Relaxed structures: I41/amd CaCrO4(101) on C2/m Ga2O3(100)

2 cells of CaCrO4(101) on 4 of Ga2O3(100), with [1-1-1] along [010]; the film is strained by +2.5% and −0.1% in the plane and −0.3% along its normal. The learned potential PET-MAD placed the film on the substrate, for up to three pairs of terminations. DFT then relaxed up to 6 Å on each side of the interface, with the rest of the substrate held and the rest of the film rigid, and the same atoms of each slab alone.

The strained slab of I41/amd CaCrO4(101) alone (16 Ca, 16 Cr and 64 O atoms), relaxed in r2SCAN+rVV10:
96
Lattice="-6.0793 0 0 -3.0397 -11.6139 0 0 0 30.24" pbc="T T F"
O -8.371 -10.212 6.64
O -6.702 -8.095 6.627
Ca -4.963 -6.482 6.637
O -3.812 -4.404 6.639
O -2.143 -2.288 6.627
Ca -0.403 -0.675 6.637
O -5.257 -10.893 7.136
O -6.777 -5.086 7.136
Cr -7.994 -8.789 7.35
O -3.226 -7.76 7.278
Cr -3.434 -2.982 7.349
O -4.745 -1.953 7.278
Cr -5.042 -11.025 8.734
Cr -6.562 -5.218 8.734
O -5.249 -6.229 8.854
O -0.689 -0.423 8.854
O -7.734 -8.979 8.964
O -3.175 -3.173 8.963
O -4.76 -9.566 9.428
O -6.281 -3.758 9.428
O -1.802 -5.847 9.481
O -3.322 -0.04 9.48
Ca -3.515 -7.529 9.808
Ca -5.035 -1.722 9.808
Ca -6.656 -9.742 11
Ca -2.097 -3.935 11
O -8.459 -11.368 11.34
O -3.899 -5.561 11.34
O -5.429 -7.679 11.423
O -0.869 -1.872 11.423
O -2.416 -8.285 11.731
O -3.936 -2.478 11.731
O -4.835 -10.944 12.101
O -6.355 -5.137 12.101
Cr -5.138 -6.232 12.175
Cr -0.579 -0.425 12.175
O -7.027 -9.585 13.432
Cr -8.243 -8.49 13.357
O -2.467 -3.779 13.432
Cr -3.684 -2.683 13.357
O -4.885 -6.438 13.801
O -0.326 -0.631 13.801
O -1.875 -7.042 14.111
O -3.395 -1.235 14.111
O -3.406 -9.16 14.188
O -4.926 -3.353 14.188
Ca -5.251 -10.783 14.525
Ca -6.77 -4.976 14.525
Ca -3.79 -7.256 15.724
Ca -5.31 -1.449 15.724
O -7.169 -10.995 16.137
O -5.639 -8.877 16.054
O -2.61 -5.188 16.137
O -1.08 -3.07 16.054
O -4.157 -11.601 16.446
O -5.676 -5.794 16.446
O -8.096 -8.453 16.816
O -3.536 -2.646 16.816
Cr -6.878 -9.547 16.89
Cr -2.319 -3.741 16.89
O -4.208 -7.094 18.146
Cr -5.424 -5.998 18.071
O -5.728 -1.287 18.146
Cr -0.865 -0.191 18.071
O -6.625 -9.753 18.515
O -2.066 -3.946 18.515
O -3.615 -10.358 18.825
O -5.135 -4.551 18.825
O -6.666 -6.669 18.903
O -2.107 -0.862 18.903
Ca -2.385 -8.295 19.252
Ca -3.905 -2.488 19.252
Ca -5.53 -10.508 20.445
Ca -7.05 -4.702 20.445
O -4.282 -8.474 20.831
O -2.687 -6.38 20.772
O -5.802 -2.667 20.831
O -4.207 -0.573 20.772
O -7.396 -9.046 21.291
O -2.837 -3.239 21.291
O -5.321 -6.006 21.397
O -0.761 -0.199 21.397
Cr -4.004 -7.012 21.521
Cr -5.524 -1.205 21.521
Cr -7.138 -9.239 22.905
Cr -2.578 -3.432 22.905
O -5.826 -10.265 22.975
O -1.267 -4.458 22.975
O -3.783 -7.143 23.116
O -5.303 -1.336 23.116
Ca -4.095 -11.544 23.605
O -8.427 -9.943 23.621
O -6.759 -7.818 23.618
Ca -5.615 -5.737 23.605
O -3.867 -4.136 23.621
O -2.199 -2.011 23.618

The interface (16 Ca, 16 Cr, 64 Ga and 160 O atoms), relaxed in r2SCAN+rVV10:
256
Lattice="-6.0793 0 0 -3.0397 -11.6139 0 0 0 57.6" pbc="T T F"
O -7.601 -10.395 6.616
O -4.562 -10.395 6.616
O -7.599 -7.092 6.635
O -4.56 -7.092 6.635
O -4.562 -4.588 6.616
O -1.522 -4.588 6.616
O -4.56 -1.285 6.635
O -1.52 -1.285 6.635
Ga -6.081 -5.837 6.893
Ga -3.042 -5.837 6.893
Ga -6.081 -0.03 6.893
Ga -3.042 -0.03 6.893
Ga -7.6 -8.748 7.494
Ga -4.56 -8.748 7.494
Ga -4.56 -2.941 7.494
Ga -1.52 -2.941 7.494
O -6.08 -8.76 8.556
O -3.04 -8.76 8.556
O -6.08 -2.953 8.556
O -3.04 -2.953 8.556
O -6.079 -5.814 8.784
O -3.04 -5.814 8.784
O -6.079 -0.007 8.784
O -3.04 -0.007 8.784
Ga -7.599 -5.845 9.799
Ga -4.559 -5.845 9.799
Ga -4.559 -0.038 9.799
Ga -1.52 -0.038 9.799
Ga -6.081 -8.656 10.505
Ga -3.042 -8.656 10.505
Ga -6.081 -2.849 10.505
Ga -3.042 -2.849 10.505
O -7.601 -7.461 10.639
O -4.561 -7.461 10.639
O -4.561 -1.654 10.639
O -1.522 -1.654 10.639
O -7.6 -10.041 10.709
O -4.561 -10.041 10.709
O -4.561 -4.234 10.709
O -1.521 -4.234 10.709
O -6.079 -8.865 12.528
O -3.04 -8.865 12.528
O -6.079 -3.058 12.528
O -3.04 -3.058 12.528
O -6.079 -11.473 12.616
O -3.04 -11.473 12.616
O -6.079 -5.666 12.616
O -3.04 -5.666 12.616
Ga -7.599 -10.261 12.696
Ga -4.559 -10.261 12.696
Ga -4.559 -4.454 12.696
Ga -1.52 -4.454 12.696
Ga -6.079 -7.273 13.504
Ga -3.04 -7.273 13.504
Ga -6.079 -1.466 13.504
Ga -3.04 -1.466 13.504
O -7.599 -7.315 14.543
O -4.559 -7.315 14.543
O -4.559 -1.508 14.543
O -1.52 -1.508 14.543
O -7.599 -10.129 14.626
O -4.559 -10.129 14.626
O -4.559 -4.322 14.626
O -1.52 -4.322 14.626
Ga -6.079 -10.171 15.665
Ga -3.04 -10.171 15.665
Ga -6.079 -4.365 15.665
Ga -3.04 -4.365 15.665
Ga -7.599 -7.183 16.473
Ga -4.559 -7.183 16.473
Ga -4.559 -1.377 16.473
Ga -1.52 -1.377 16.473
O -6.079 -8.579 16.641
O -3.04 -8.579 16.641
O -6.079 -5.971 16.553
O -3.04 -5.971 16.553
O -6.079 -2.772 16.641
O -3.04 -2.772 16.641
O -6.079 -0.164 16.553
O -3.04 -0.164 16.553
O -7.599 -7.408 18.469
O -4.559 -7.408 18.469
O -4.559 -1.601 18.469
O -1.52 -1.601 18.469
O -7.599 -10.015 18.558
O -4.559 -10.015 18.558
Ga -6.079 -8.803 18.637
Ga -3.04 -8.803 18.637
O -4.559 -4.208 18.558
O -1.52 -4.208 18.558
Ga -6.079 -2.996 18.637
Ga -3.04 -2.996 18.637
Ga -7.599 -5.815 19.445
Ga -4.559 -5.815 19.445
Ga -4.559 -0.008 19.445
Ga -1.52 -0.008 19.445
O -6.079 -5.858 20.484
O -3.04 -5.858 20.484
O -6.079 -0.051 20.484
O -3.04 -0.051 20.484
O -6.079 -8.671 20.568
O -3.04 -8.671 20.568
O -6.079 -2.864 20.568
O -3.04 -2.864 20.568
Ga -7.599 -8.714 21.607
Ga -4.559 -8.714 21.607
Ga -4.559 -2.907 21.607
Ga -1.52 -2.907 21.607
Ga -6.079 -11.533 22.414
Ga -3.04 -11.533 22.414
Ga -6.079 -5.726 22.414
Ga -3.04 -5.726 22.414
O -7.599 -10.321 22.494
O -4.559 -10.321 22.494
O -4.559 -4.514 22.494
O -1.52 -4.514 22.494
O -7.599 -7.122 22.582
O -4.559 -7.122 22.582
O -4.559 -1.315 22.582
O -1.52 -1.315 22.582
O -6.089 -5.951 24.401
O -3.038 -5.947 24.404
O -6.071 -0.14 24.4
O -3.041 -0.139 24.407
O -6.078 -8.538 24.479
O -3.028 -8.535 24.475
O -6.091 -2.729 24.463
O -3.042 -2.727 24.484
Ga -7.595 -7.334 24.591
Ga -4.556 -7.341 24.586
Ga -4.567 -1.533 24.586
Ga -1.523 -1.524 24.588
Ga -6.077 -10.147 25.341
Ga -3.005 -10.148 25.327
Ga -6.115 -4.339 25.317
Ga -3.044 -4.342 25.335
O -4.534 -10.18 26.324
O -4.587 -4.372 26.314
O -7.586 -10.172 26.382
O -1.533 -4.372 26.373
O -7.596 -7.231 26.54
O -4.558 -7.231 26.521
O -4.578 -1.41 26.524
O -1.51 -1.424 26.528
Ga -3.044 -7.255 27.582
Ga -6.071 -7.231 27.583
Ga -6.082 -1.432 27.599
Ga -3.045 -1.43 27.555
Ga -4.529 -10.158 28.202
Ga -4.59 -4.344 28.191
Ga -7.565 -10.15 28.314
Ga -1.554 -4.344 28.3
O -6.032 -11.418 28.449
O -6.022 -8.877 28.446
O -3.098 -3.074 28.407
O -3.031 -11.421 28.522
O -3.032 -8.888 28.484
O -6.087 -5.606 28.501
O -3.094 -5.618 28.46
O -6.089 -3.074 28.485
O -1.899 -4.253 30.413
O -7.255 -10.113 30.467
O -5.288 -11.263 31.881
Cr -6.63 -10.33 31.912
Cr -1.819 -4.48 31.977
O -6.642 -5.468 32.273
O -6.304 -8.847 32.639
O -3.248 -5.104 32.619
O -1.613 -2.997 32.746
O -7.837 -11.02 32.855
Ca -5.031 -6.766 33.043
Ca -0.622 -0.852 32.965
Ca -7.977 -9.142 34.33
Ca -3.423 -3.337 34.287
O -2.377 -1.128 34.631
O -3.776 -10.702 34.652
O -6.846 -7.012 34.684
O -5.211 -4.952 34.697
O -3.829 -7.69 34.945
O -5.398 -1.863 34.95
O -1.768 -4.557 35.335
Cr -5.073 -11.346 35.414
O -6.346 -10.31 35.39
Cr -6.554 -5.571 35.404
Cr -3.571 -7.836 36.576
O -3.772 -2.997 36.638
Cr -5.097 -2.026 36.562
O -8.336 -8.807 36.681
O -4.788 -11.595 37.001
O -6.308 -5.788 37.001
O -3.298 -6.393 37.311
O -4.818 -0.586 37.311
O -4.829 -8.511 37.388
O -6.349 -2.704 37.388
Ca -6.674 -10.133 37.725
Ca -2.114 -4.326 37.725
Ca -5.213 -6.606 38.924
Ca -0.653 -0.799 38.924
O -8.592 -10.345 39.337
O -7.062 -8.227 39.254
O -4.033 -4.538 39.337
O -2.503 -2.42 39.254
O -5.58 -10.951 39.646
O -7.099 -5.144 39.646
O -3.439 -7.803 40.016
O -4.959 -1.997 40.016
Cr -8.302 -8.898 40.09
Cr -3.742 -3.091 40.09
Cr -5.327 -11.156 41.271
O -5.631 -6.445 41.346
Cr -6.847 -5.349 41.271
O -1.071 -0.638 41.346
O -8.049 -9.104 41.716
O -3.489 -3.297 41.716
O -5.038 -9.708 42.025
O -6.558 -3.901 42.025
O -2.01 -6.019 42.103
O -3.53 -0.212 42.103
Ca -3.855 -7.642 42.439
Ca -5.374 -1.835 42.439
Ca -6.953 -9.922 43.638
Ca -2.394 -4.115 43.638
O -8.803 -11.543 43.968
O -4.243 -5.736 43.968
O -5.773 -7.854 44.051
O -1.214 -2.047 44.051
O -2.761 -8.46 44.36
O -4.28 -2.653 44.36
O -5.3 -11.249 44.704
O -6.82 -5.442 44.704
Cr -5.5 -6.41 44.792
Cr -0.94 -0.603 44.792
O -7.289 -9.708 46.012
Cr -2.495 -8.688 45.952
O -2.73 -3.901 46.012
Cr -4.015 -2.881 45.952
O -5.223 -6.561 46.415
O -0.663 -0.754 46.415
O -3.816 -9.324 46.679
O -2.185 -7.266 46.696
O -5.336 -3.517 46.679
O -3.705 -1.459 46.696
Ca -5.666 -10.899 47.08
Ca -7.186 -5.091 47.08
Ca -3.99 -7.525 48.306
Ca -5.51 -1.718 48.306
O -7.428 -11.222 48.707
O -5.801 -9.093 48.678
O -2.868 -5.415 48.707
O -1.241 -3.286 48.678
O -2.378 -8.754 49.261
O -3.897 -2.947 49.261
Cr -7.161 -9.732 49.454
Cr -2.602 -3.925 49.454
O -6.878 -9.922 50.988
O -2.318 -4.116 50.988

The strained slab of I41/amd CaCrO4(101) alone (16 Ca, 16 Cr and 64 O atoms), relaxed in r2SCAN+rVV10:
96
Lattice="-6.0793 0 0 -3.0397 -11.6139 0 0 0 34.56" pbc="T T F"
O -6.806 -10.076 6.979
O -2.245 -4.266 6.978
Cr -6.501 -10.289 8.503
Cr -1.943 -4.481 8.503
O -5.194 -11.264 8.678
O -6.718 -5.459 8.678
O -7.855 -10.932 9.289
O -6.241 -8.801 9.265
O -3.3 -5.122 9.287
O -1.68 -2.994 9.266
Ca -5.116 -6.694 9.636
Ca -0.556 -0.887 9.636
Ca -7.986 -9.133 10.882
Ca -3.427 -3.326 10.882
O -3.75 -10.713 11.282
O -6.911 -6.956 11.264
O -5.271 -4.906 11.282
O -2.352 -1.148 11.263
O -3.871 -7.662 11.548
O -5.391 -1.855 11.548
Cr -5.075 -11.342 12.01
O -6.358 -10.316 11.962
Cr -6.595 -5.535 12.01
O -1.8 -4.511 11.962
Cr -3.592 -7.817 13.169
Cr -5.112 -2.01 13.169
O -8.353 -8.788 13.259
O -3.793 -2.981 13.26
O -4.809 -11.576 13.601
O -6.329 -5.769 13.601
O -3.319 -6.373 13.911
O -4.839 -0.567 13.911
O -4.85 -8.491 13.989
O -6.37 -2.684 13.989
Ca -6.695 -10.114 14.325
Ca -2.135 -4.307 14.325
Ca -5.234 -6.587 15.524
Ca -0.674 -0.78 15.524
O -8.613 -10.326 15.937
O -7.083 -8.208 15.854
O -4.054 -4.519 15.937
O -2.524 -2.401 15.854
O -5.601 -10.932 16.246
O -7.12 -5.125 16.246
O -3.46 -7.784 16.616
O -4.98 -1.977 16.616
Cr -8.322 -8.879 16.69
Cr -3.763 -3.072 16.69
Cr -5.348 -11.136 17.872
O -5.652 -6.425 17.946
Cr -6.868 -5.33 17.872
O -1.093 -0.618 17.946
O -8.069 -9.085 18.316
O -3.51 -3.278 18.316
O -5.059 -9.689 18.625
O -6.579 -3.882 18.625
O -2.031 -6 18.703
O -3.551 -0.193 18.703
Ca -3.876 -7.623 19.04
Ca -5.395 -1.816 19.04
Ca -6.974 -9.902 20.238
Ca -2.415 -4.096 20.238
O -8.824 -11.524 20.569
O -4.264 -5.717 20.569
O -5.794 -7.834 20.651
O -1.234 -2.027 20.651
O -2.782 -8.441 20.96
O -4.301 -2.634 20.96
O -5.321 -11.229 21.304
O -6.841 -5.423 21.304
Cr -5.521 -6.39 21.392
Cr -0.961 -0.583 21.392
O -7.31 -9.689 22.612
Cr -2.516 -8.669 22.552
O -2.751 -3.882 22.612
Cr -4.036 -2.862 22.552
O -5.244 -6.541 23.015
O -0.684 -0.734 23.015
O -3.837 -9.305 23.279
O -2.206 -7.246 23.296
O -5.357 -3.498 23.279
O -3.726 -1.439 23.296
Ca -5.687 -10.879 23.68
Ca -7.207 -5.072 23.68
Ca -4.011 -7.505 24.907
Ca -5.531 -1.698 24.907
O -7.449 -11.202 25.308
O -5.822 -9.074 25.278
O -2.889 -5.395 25.308
O -1.262 -3.267 25.278
O -2.399 -8.735 25.861
O -3.918 -2.928 25.861
Cr -7.182 -9.712 26.054
Cr -2.623 -3.905 26.054
O -6.899 -9.903 27.588
O -2.339 -4.096 27.588
